Relaxed structures from a DFT study of Rh on Al's site in Al2O3 (R-3c)

They can include metastable forms and reference structures, such as a clean host or a free molecule. Learned potentials proposed many of the starting structures, and made any amorphous part.

A periodic cell (Al75O114Rh, charge -1, net moment 1 μB), relaxed in r2SCAN:
190
Lattice="4.7594 10.9914 -4.332 7.1392 -9.6175 -4.332 -11.8986 -1.3739 -4.332" pbc="T T T"
O -0.738 -1.489 -11.896
O 1.647 0.112 -11.913
O -0.922 1.376 -11.914
Al -0.001 -0.001 -11.07
Al 0.005 -2.748 -10.581
Al -2.377 1.376 -10.588
Al 2.378 1.373 -10.604
O -4.023 -1.26 -9.75
O 5.488 -1.262 -9.751
O 3.303 0 -9.761
O 0.728 1.262 -9.759
O 5.491 1.264 -9.76
O -1.649 2.864 -9.752
O 3.108 2.861 -9.768
O 0.92 4.125 -9.758
O -1.649 -5.38 -9.744
O -3.838 -4.113 -9.738
O 0.921 -4.124 -9.741
O -1.648 -2.857 -9.743
O 3.107 -2.86 -9.748
O 0.73 -1.262 -9.746
O -1.457 0.001 -9.748
O -4.022 1.265 -9.746
O -3.833 4.122 -9.747
O -1.652 5.388 -9.745
Al -4.764 -5.487 -8.899
Al 0 -5.497 -8.905
Al -2.376 -1.371 -8.901
Al 2.382 -1.367 -8.91
Al 7.135 -1.376 -8.902
Al -4.754 2.748 -8.904
Al 0.005 2.749 -8.916
Al 4.759 2.752 -8.929
Al -2.385 6.87 -8.904
Al -4.757 -8.237 -8.425
Al -2.377 -4.121 -8.422
Al 2.378 -4.119 -8.422
Al -4.758 -0.001 -8.418
Al 0.006 0.007 -8.418
Al 4.758 0.002 -8.428
Al 9.518 0 -8.418
Al -2.378 4.125 -8.424
Al 2.388 4.121 -8.428
Al -4.775 8.238 -8.419
O 4.072 4.047 -7.657
O -0.924 -9.621 -7.588
O -3.108 -8.354 -7.588
O -5.493 -6.757 -7.574
O -0.727 -6.759 -7.587
O -3.301 -5.489 -7.578
O 1.46 -5.494 -7.584
O -5.49 -4.235 -7.577
O -0.726 -4.233 -7.584
O 4.024 -4.23 -7.58
O -3.098 -2.638 -7.578
O 1.647 -2.638 -7.584
O 6.41 -2.635 -7.581
O -5.637 -1.398 -7.584
O -0.918 -1.371 -7.581
O 3.843 -1.388 -7.605
O 8.593 -1.363 -7.575
O -3.105 -0.111 -7.58
O 1.66 -0.106 -7.594
O 6.408 -0.11 -7.583
O -5.467 1.496 -7.576
O -0.746 1.493 -7.604
O 4.044 1.494 -7.62
O 8.791 1.487 -7.579
O 6.235 2.746 -7.592
O -3.294 2.753 -7.58
O 1.442 2.751 -7.62
O -5.487 4.012 -7.582
O -0.733 4.02 -7.585
O 8.792 4.012 -7.582
O -7.862 5.606 -7.574
O -3.111 5.606 -7.58
O 1.652 5.601 -7.583
O -5.68 6.862 -7.561
O -0.927 6.868 -7.581
O -3.114 8.13 -7.583
Al -7.139 -6.868 -6.74
Al -2.381 -6.868 -6.746
Al 2.382 -6.867 -6.743
Al -4.747 -2.753 -6.739
Al -0.003 -2.748 -6.734
Al 4.759 -2.744 -6.74
Al 9.52 -2.734 -6.739
Al -7.125 1.391 -6.734
Al -2.376 1.372 -6.738
Al 2.397 1.405 -6.729
Al 7.144 1.371 -6.736
Al -4.76 5.492 -6.736
Al 0.001 5.499 -6.736
Al 4.759 5.5 -6.75
Al -2.381 9.617 -6.745
Al 2.378 -9.613 -6.257
Al -4.762 -5.496 -6.256
Al 0 -5.496 -6.258
Al 4.759 -5.49 -6.257
Al 2.374 -1.383 -6.271
Al 7.138 -1.372 -6.252
Al -4.75 2.749 -6.258
Al -9.536 2.764 -6.256
Al -0.016 2.763 -6.276
Al 4.796 2.769 -6.299
Al -2.382 6.869 -6.255
Al 2.379 6.865 -6.251
Al 7.136 6.86 -6.257
Al -7.127 -1.367 -6.245
Al -2.375 -1.372 -6.249
O 3.14 2.81 -5.635
O 3.184 0.061 -5.506
O 0.84 1.358 -5.496
O 3.114 -8.132 -5.415
O 0.933 -6.872 -5.434
O 5.675 -6.867 -5.413
O -1.656 -5.602 -5.429
O 3.111 -5.606 -5.416
O 7.855 -5.59 -5.382
O -8.792 -4.021 -5.413
O -4.033 -4.013 -5.415
O 0.727 -4.017 -5.416
O 5.486 -4.007 -5.413
O -1.463 -2.758 -5.424
O 3.298 -2.754 -5.419
O -6.216 -2.75 -5.41
O -8.796 -1.494 -5.418
O -4.023 -1.49 -5.406
O 0.724 -1.496 -5.42
O 5.495 -1.487 -5.411
O -6.389 0.113 -5.38
O -1.654 0.11 -5.411
O -8.593 1.379 -5.42
O -3.835 1.375 -5.413
O 5.692 1.384 -5.422
O -6.403 2.641 -5.416
O -1.66 2.645 -5.421
O -4.03 4.235 -5.414
O 0.72 4.24 -5.419
O 5.51 4.243 -5.429
O -1.463 5.5 -5.413
O 3.308 5.512 -5.415
O 0.723 6.762 -5.419
O 5.49 6.755 -5.412
O 3.094 8.346 -5.398
O 0.913 9.618 -5.413
Al 4.762 -8.244 -4.572
Al -2.381 -4.124 -4.573
Al 2.376 -4.123 -4.571
Al -9.522 -0.001 -4.6
Al -4.75 -0.001 -4.565
Al 4.763 0.014 -4.561
Al -2.379 4.125 -4.57
Al 2.389 4.099 -4.588
Al 4.748 8.225 -4.556
Al 0.014 -0.004 -4.545
Al 2.386 -6.87 -4.097
Al -4.765 -2.751 -4.09
Al -0.008 -2.74 -4.08
Al 4.756 -2.74 -4.092
Al -7.136 1.367 -4.092
Al -2.374 1.371 -4.092
Rh 2.39 1.38 -4.113
Al 0.01 5.493 -4.084
Al 4.758 5.49 -4.1
O 1.659 -5.394 -3.252
O -0.927 -4.122 -3.252
O -0.817 -1.308 -3.254
O -3.11 2.859 -3.251
O 3.845 4.121 -3.261
O 1.655 5.436 -3.251
O 3.842 -4.123 -3.25
O -3.128 -2.875 -3.243
O 1.647 -2.896 -3.242
O -5.487 -1.268 -3.245
O 4.029 -1.265 -3.248
O 1.297 -0.223 -3.174
O -3.312 0.003 -3.244
O -5.487 1.267 -3.243
O -0.739 1.259 -3.247
O 4.2 1.252 -3.189
O 1.588 3.012 -3.193
O -0.937 4.131 -3.243
Al -2.41 -1.388 -2.404
Al 2.375 -1.4 -2.401
Al -0.014 2.741 -2.403
Al -0.011 -0.046 -1.907
O -1.661 -0.119 -1.072
O 0.72 1.481 -1.087
O 0.904 -1.408 -1.02
